Crystal record: YLuTa2O8 (I-4)

YLuTa2O8 was built from LuTaO4 (I41/a; itself a constructed crystal) by replacing 50% of the Lu by Y in an ordered pattern.

r2SCAN: meta-GGA DFT (VASP), gave the structure
HSE06: hybrid DFT (VASP), relaxed for itself
PBEsol: plane-wave DFT (VASP), relaxed for itself

Computing times, on virtual CPUs of a shared AMD EPYC server
Method | k-points | One run
r2SCAN (VASP) | 7×7×7 | 4.8 min on 8 CPUs
PBEsol (VASP) | 7×7×7 | 2.8 min on 4 CPUs
revTPSS (VASP) | 7×7×7 | 41 min on 4 CPUs
TASK (VASP) | 7×7×7 | 9.5 min on 2 CPUs
HSE06 (VASP) | 3×3×3 | 21 min on 16 CPUs
One run is the wall time to compute the 12-atom cell from scratch, at fixed geometry with those k-points, plus any analysis of its bands, orbitals and charges, which differs between methods. Semilocal runs correct the energies, forces and stresses of HSE06 (VASP) for a coarse k-mesh, and a single run's time leaves them out.

A machine-learned potential finds that this structure, once disturbed, distorts and gains at least 12 meV per atom. Optical values are for the mean permittivity over polarisations, from direct transitions, broadened by 0.1 eV or more, and lack excitons, local fields and phonons. They have a k-mesh of their own (10×10×10), which can leave them a few per cent off. For HSE06 they come from its own bands, often on a coarser mesh. The onset of absorption is not the band gap. In tests on known crystals, it was typically 23% too low in PBEsol and 8% too low in r2SCAN, but 9% too high with the hybrid HSE06. In tests on transparent crystals, the index at 589 nm was typically 11% too high in PBEsol and 6% too high in r2SCAN, and 3 or 4% off with the hybrid HSE06. The HSE06 k-mesh is coarse, which can put its gap about 0.1 eV off.

Property | r2SCAN | HSE06 | PBEsol
Band gap (eV) | 4.84 | 6.04 | 4.27
Formation energy (eV/atom) | −3.563 | −3.396 | −3.325
Volume per atom (Å³) | 12.15 | 12.14 | 11.92
Onset of strong absorption (10 per μm), in eV | 5.28 | 6.48 | 4.70
Reflectance at 589 nm (%) | 13.7 | 11.5 | 16.0
Refractive index at 589 nm | 2.17 | 2.02 | 2.33

In r2SCAN the gap is indirect; the valence edge is mainly O p; the conduction edge is mainly Ta d.

At 0 K, the machine-learned potential MACE-MPA-0 finds it unstable against strain.

The crystal is tetragonal (I-4). Its primitive cell in fractional coordinates:
a, b, c = 6.559, 6.559, 6.559 Å; α, β, γ = 133.53°, 133.53°, 67.83°
O 0.6585 0.594 0.4339
O 0.0922 0.6618 0.0696
O 0.3382 0.4078 0.4304
O 0.406 0.8398 0.0644
O 0.1602 0.2246 0.5661
O 0.5922 0.0226 0.9304
O 0.9774 0.9078 0.5696
O 0.7754 0.3415 0.9356
Y 0.75 0.25 0.5
Lu 0 0 0
Ta 0.25 0.75 0.5
Ta 0.5 0.5 0